Relaxed crystal structures

BiInTa2O8 (P-1), relaxed in r2SCAN:
{"group": "P-1", "cell": {"a": 5.368, "b": 7.643, "c": 7.599, "alpha": 79.32, "beta": 91.86, "gamma": 88.59}, "sites": [["Bi", "2i", 0.2523, 0.3693, 0.3799], ["In", "2i", 0.2814, 0.8666, 0.3183], ["Ta", "2i", 0.2212, 0.3196, 0.8458], ["Ta", "2i", 0.2481, 0.8255, 0.8209], ["O", "2i", 0.0687, 0.1037, 0.301], ["O", "2i", 0.0089, 0.3153, 0.6123], ["O", "2i", 0.0886, 0.8008, 0.0625], ["O", "2i", 0.1354, 0.5643, 0.8286], ["O", "2i", 0.3682, 0.0595, 0.8218], ["O", "2i", 0.4306, 0.2917, 0.057], ["O", "2i", 0.5241, 0.6254, 0.3348], ["O", "2i", 0.4109, 0.8213, 0.5941]]}

BiInTa2O8 (P2/c), relaxed in r2SCAN:
{"group": "P2/c", "cell": {"a": 10.078, "b": 5.756, "c": 5.275, "beta": 93.65}, "sites": [["Bi", "2e", 0, 0.7853, 0.25], ["In", "2f", 0.5, 0.8268, 0.25], ["Ta", "4g", 0.2592, 0.3248, 0.2269], ["O", "4g", 0.1489, 0.4268, 0.5029], ["O", "4g", 0.3595, 0.3895, -0.0821], ["O", "4g", 0.1304, 0.1034, 0.1112], ["O", "4g", 0.385, 0.1235, 0.3943]]}

Rb8Ta6O19 (R-3), relaxed in r2SCAN:
{"group": "R-3", "cell": {"a": 9.776, "c": 25.692}, "sites": [["Rb", "6c", 0, 0, 0.184], ["Rb", "18f", 0.3946, 0.4679, 0.065], ["Ta", "18f", 0.218, 0.0487, 0.0536], ["O", "3a", 0, 0, 0], ["O", "18f", 0.3867, 0.0896, 0.0928], ["O", "18f", 0.139, 0.179, 0.0872], ["O", "18f", 0.3216, 0.2192, -0.0011]]}
